Relaxed surfaces of ZrGa3 (I4/mmm)

Miller indices refer to the conventional cell with roughly a = 4.0 Å, c = 25.6 Å. A slab's termination, or an adsorbate's site, needn't be the most stable one. Unless it was free, the lattice is the bulk crystal's, which may come from another functional.

A (116) slab (45 Ga and 15 Zr atoms), relaxed in r2SCAN:
60
Lattice="5.6519 0 0 0 15.3668 0 0 0 24.5994" pbc="T T F"
Ga 1.409 1.045 7.216
Ga 4.243 1.045 7.216
Ga 2.826 8.782 7.326
Ga 1.403 11.342 7.321
Ga 4.249 11.342 7.321
Ga 0 13.927 7.26
Ga 2.826 3.656 7.372
Zr 2.826 13.873 7.631
Zr 0 3.485 7.651
Ga 1.388 6.107 7.823
Ga 4.264 6.107 7.823
Zr 0 8.84 7.796
Ga 0 1.851 9.788
Ga 2.826 12.206 9.829
Ga 1.397 14.795 9.788
Ga 4.254 14.795 9.788
Zr 2.826 1.905 9.875
Ga 1.442 9.78 9.918
Ga 4.21 9.78 9.918
Ga 1.393 4.513 10.033
Ga 4.259 4.513 10.033
Zr 0 12.277 9.963
Ga 0 7.179 10.058
Zr 2.826 7.276 10.125
Zr 0 0.297 12.111
Ga 2.826 0.43 12.235
Ga 1.426 13.203 12.209
Ga 4.226 13.203 12.209
Ga 1.393 3.006 12.3
Ga 4.259 3.006 12.3
Ga 0 10.69 12.3
Zr 2.826 10.69 12.3
Ga 2.826 5.582 12.365
Ga 1.426 8.176 12.39
Ga 4.226 8.176 12.39
Zr 0 5.715 12.488
Zr 2.826 14.103 14.474
Ga 0 14.201 14.541
Ga 1.393 1.499 14.566
Ga 4.259 1.499 14.566
Zr 0 9.102 14.636
Zr 2.826 4.107 14.725
Ga 1.442 11.6 14.682
Ga 4.21 11.6 14.682
Ga 0 4.162 14.811
Ga 1.397 6.584 14.811
Ga 4.254 6.584 14.811
Ga 2.826 9.173 14.77
Zr 0 12.54 16.804
Ga 1.388 15.272 16.777
Ga 4.264 15.272 16.777
Zr 0 2.528 16.948
Zr 2.826 7.506 16.969
Ga 2.826 2.356 17.227
Ga 0 7.452 17.339
Ga 1.403 10.038 17.279
Ga 4.249 10.038 17.279
Ga 2.826 12.597 17.273
Ga 1.409 4.967 17.384
Ga 4.243 4.967 17.384

A (114) slab (72 Ga and 24 Zr atoms), relaxed in r2SCAN:
96
Lattice="5.6519 0 0 0 28.0149 0 0 0 25.3428" pbc="T T F"
Ga 0 15.45 7.769
Ga 2.826 1.662 7.899
Zr 0 1.439 8.039
Ga 1.4 17.903 8.002
Ga 4.252 17.903 8.002
Ga 1.424 13.02 8.089
Ga 4.228 13.02 8.089
Zr 2.826 15.465 8.128
Ga 1.411 27.062 8.143
Ga 4.24 27.062 8.143
Ga 2.826 10.625 8.52
Ga 0 24.678 8.507
Ga 1.419 8.165 8.933
Ga 4.233 8.165 8.933
Zr 0 10.667 8.889
Zr 2.826 24.709 8.899
Ga 1.392 22.231 8.952
Ga 4.26 22.231 8.952
Ga 0 5.723 9.348
Ga 2.826 19.891 9.286
Zr 2.826 5.802 9.741
Zr 0 19.787 9.674
Ga 1.399 3.169 9.814
Ga 4.253 3.169 9.814
Ga 1.433 16.818 10.393
Ga 4.219 16.818 10.393
Zr 2.826 0.308 10.547
Ga 0 0.397 10.545
Ga 2.826 14.255 10.534
Zr 0 14.282 10.596
Ga 1.43 11.89 10.922
Ga 4.222 11.89 10.922
Ga 1.377 25.94 10.902
Ga 4.274 25.94 10.902
Ga 0 9.408 11.327
Ga 2.826 23.437 11.32
Zr 2.826 9.489 11.443
Zr 0 23.505 11.466
Ga 1.399 7.042 11.738
Ga 4.253 7.042 11.738
Ga 1.414 21.024 11.737
Ga 4.238 21.024 11.737
Ga 2.826 4.487 12.163
Ga 0 18.476 12.198
Zr 0 4.631 12.273
Zr 2.826 18.619 12.284
Ga 1.416 1.979 12.454
Ga 4.236 1.979 12.454
Ga 1.41 15.773 12.888
Ga 4.242 15.773 12.888
Zr 2.826 13.121 13.07
Zr 0 27.148 13.059
Ga 2.826 27.292 13.145
Ga 0 13.266 13.18
Ga 1.427 10.71 13.605
Ga 4.225 10.71 13.605
Ga 1.412 24.743 13.606
Ga 4.24 24.743 13.606
Zr 0 8.264 13.9
Zr 2.826 22.263 13.877
Ga 2.826 8.344 14.016
Ga 0 22.33 14.022
Ga 1.396 5.863 14.421
Ga 4.256 5.863 14.421
Ga 1.448 19.828 14.441
Ga 4.203 19.828 14.441
Zr 2.826 3.47 14.747
Ga 0 3.498 14.809
Zr 0 17.445 14.796
Ga 2.826 17.355 14.798
Ga 1.393 0.935 14.95
Ga 4.259 0.935 14.95
Ga 1.427 14.584 15.529
Ga 4.225 14.584 15.529
Zr 0 11.951 15.601
Zr 2.826 25.98 15.669
Ga 2.826 12.03 15.995
Ga 0 25.877 16.057
Ga 1.407 9.588 16.41
Ga 4.245 9.588 16.41
Zr 0 21.058 16.444
Ga 1.434 23.537 16.391
Ga 4.218 23.537 16.391
Zr 2.826 7.085 16.454
Ga 0 7.128 16.823
Ga 2.826 21.089 16.836
Zr 0 2.288 17.214
Ga 1.414 18.705 17.199
Ga 4.237 18.705 17.199
Ga 1.402 4.732 17.254
Ga 4.25 4.732 17.254
Zr 2.826 16.314 17.303
Ga 1.426 27.865 17.34
Ga 4.226 27.865 17.34
Ga 0 16.091 17.444
Ga 2.826 2.303 17.574

A (118) slab (45 Ga and 15 Zr atoms), relaxed in r2SCAN with the first 24 atoms held:
60
Lattice="5.6519 0 0 2.826 17.0892 0 0 0 25.2216" pbc="T T F"
Ga 2.826 4.004 10.679
Zr 5.652 4.004 10.679
Ga 1.413 6.511 11.005
Ga 4.239 6.511 11.005
Zr 2.826 8.961 11.283
Ga 5.652 9.053 11.363
Ga 4.239 11.614 11.739
Ga 7.065 11.614 11.739
Ga 5.652 14.176 12.114
Zr 2.826 14.268 12.195
Ga 4.239 16.718 12.472
Ga 7.065 16.718 12.472
Zr 2.826 2.135 12.799
Ga 5.652 2.135 12.799
Ga 1.413 4.641 13.125
Ga 4.239 4.641 13.125
Zr 5.652 7.092 13.402
Ga 2.826 7.183 13.483
Ga 4.239 9.745 13.858
Ga 7.065 9.745 13.858
Ga 2.826 12.307 14.234
Zr 5.652 12.398 14.314
Ga 4.239 14.849 14.592
Ga 7.065 14.849 14.592
Ga 4.411 15.964 7.284
Ga 6.892 15.964 7.284
Ga 2.826 1.282 7.726
Ga 1.4 3.591 7.995
Ga 4.252 3.591 7.995
Zr 5.652 1.055 8.082
Ga 5.652 6.091 8.321
Ga 1.406 8.478 8.595
Ga 4.246 8.478 8.595
Zr 2.826 5.97 8.71
Ga 2.826 10.962 8.961
Zr 5.652 10.815 9.293
Ga 4.293 13.354 9.647
Ga 7.011 13.354 9.647
Ga 2.826 15.712 9.654
Zr 5.652 16.174 10.113
Ga 1.437 1.548 10.358
Ga 4.215 1.548 10.358
Zr 5.652 0.236 14.848
Ga 2.826 0.277 14.967
Ga 1.429 2.721 15.214
Ga 4.223 2.721 15.214
Zr 2.826 5.208 15.528
Ga 1.477 7.962 15.885
Ga 4.175 7.962 15.885
Ga 5.652 5.627 16.027
Zr 2.826 10.527 16.296
Ga 5.652 10.347 16.595
Zr 5.652 15.371 16.886
Ga 4.223 12.876 17.001
Ga 7.081 12.876 17.001
Ga 2.826 15.297 17.27
Zr 5.652 3.166 17.443
Ga 1.409 0.694 17.572
Ga 4.242 0.694 17.572
Ga 2.826 3.072 17.715

A (001) slab (9 Ga and 3 Zr atoms), relaxed in r2SCAN with the first 4 atoms held:
12
Lattice="3.9965 0 0 0 3.9965 0 0 0 25.6468" pbc="T T F"
Ga 1.998 0 11.813
Ga 0 1.998 11.813
Ga 0 0 13.908
Zr 1.998 1.998 13.908
Ga 1.998 0 7.479
Ga 0 1.998 7.479
Ga 0 0 9.561
Zr 1.998 1.998 9.853
Ga 1.998 0 15.997
Ga 0 1.998 15.997
Zr 1.998 1.998 17.896
Ga 0 0 18.281

A (118) slab (90 Ga and 30 Zr atoms), relaxed in r2SCAN:
120
Lattice="5.6519 0 0 0 34.1784 0 0 0 25.5971" pbc="T T F"
Ga 1.234 16.033 7.247
Ga 4.418 16.033 7.247
Ga 0 18.422 7.744
Ga 2.826 1.175 7.872
Ga 1.444 20.719 8.012
Ga 4.208 20.719 8.012
Ga 1.415 3.563 8.065
Ga 4.237 3.563 8.065
Zr 2.826 18.173 8.085
Zr 0 1.096 8.163
Ga 0 6.047 8.309
Ga 2.826 23.199 8.31
Ga 1.403 8.485 8.551
Ga 4.248 8.485 8.551
Ga 1.416 25.603 8.563
Ga 4.236 25.603 8.563
Zr 2.826 5.984 8.707
Zr 0 23.096 8.699
Ga 2.826 10.992 8.964
Ga 0 28.139 9.033
Zr 0 10.824 9.283
Zr 2.826 27.923 9.314
Ga 2.826 15.734 9.637
Ga 0 32.807 9.587
Ga 1.356 13.347 9.677
Ga 4.296 13.347 9.677
Ga 1.481 30.463 9.754
Ga 4.171 30.463 9.754
Zr 0 16.169 10.098
Zr 2.826 33.225 10.051
Ga 1.443 1.575 10.369
Ga 4.209 1.575 10.369
Ga 1.392 18.664 10.361
Ga 4.26 18.664 10.361
Ga 0 21.098 10.631
Ga 2.826 4.038 10.677
Zr 0 4.062 10.79
Zr 2.826 21.143 10.768
Ga 1.386 6.563 10.967
Ga 4.266 6.563 10.967
Ga 1.439 23.641 10.974
Ga 4.213 23.641 10.974
Ga 0 8.968 11.251
Zr 2.826 8.987 11.255
Ga 2.826 26.045 11.277
Zr 0 26.064 11.26
Ga 1.416 11.579 11.763
Ga 4.236 11.579 11.763
Ga 1.411 28.646 11.799
Ga 4.241 28.646 11.799
Ga 0 14.115 12.11
Ga 2.826 31.225 12.136
Zr 2.826 14.266 12.183
Zr 0 31.326 12.214
Ga 1.412 16.715 12.436
Ga 4.239 16.715 12.436
Ga 1.398 33.787 12.394
Ga 4.254 33.787 12.394
Ga 0 2.135 12.799
Zr 2.826 2.135 12.799
Zr 0 19.224 12.799
Ga 2.826 19.224 12.799
Ga 1.398 4.662 13.203
Ga 4.254 4.662 13.203
Ga 1.412 21.734 13.161
Ga 4.239 21.734 13.161
Zr 0 7.123 13.383
Zr 2.826 24.182 13.414
Ga 2.826 7.224 13.462
Ga 0 24.334 13.487
Ga 1.411 9.802 13.798
Ga 4.241 9.802 13.798
Ga 1.416 26.87 13.834
Ga 4.236 26.87 13.834
Zr 0 12.385 14.337
Ga 2.826 12.404 14.32
Ga 0 29.481 14.346
Zr 2.826 29.461 14.342
Ga 1.439 14.808 14.623
Ga 4.213 14.808 14.623
Ga 1.386 31.886 14.63
Ga 4.266 31.886 14.63
Zr 0 0.208 14.807
Zr 2.826 17.306 14.829
Ga 2.826 0.233 14.92
Ga 0 17.351 14.966
Ga 1.443 2.695 15.228
Ga 4.209 2.695 15.228
Ga 1.392 19.784 15.236
Ga 4.26 19.784 15.236
Zr 2.826 5.224 15.546
Zr 0 22.28 15.499
Ga 1.481 7.986 15.843
Ga 4.171 7.986 15.843
Ga 1.356 25.101 15.92
Ga 4.296 25.101 15.92
Ga 0 5.642 16.01
Ga 2.826 22.715 15.961
Zr 2.826 10.526 16.283
Zr 0 27.625 16.314
Ga 0 10.309 16.564
Ga 2.826 27.456 16.633
Zr 0 15.353 16.898
Zr 2.826 32.465 16.89
Ga 1.416 12.846 17.034
Ga 4.236 12.846 17.034
Ga 1.403 29.963 17.046
Ga 4.248 29.963 17.046
Ga 2.826 15.25 17.287
Ga 0 32.402 17.288
Zr 0 3.174 17.434
Ga 1.415 0.707 17.532
Ga 4.237 0.707 17.532
Zr 2.826 20.275 17.513
Ga 1.444 17.729 17.585
Ga 4.208 17.729 17.585
Ga 2.826 3.095 17.725
Ga 0 20.027 17.853
Ga 1.234 22.416 18.35
Ga 4.418 22.416 18.35
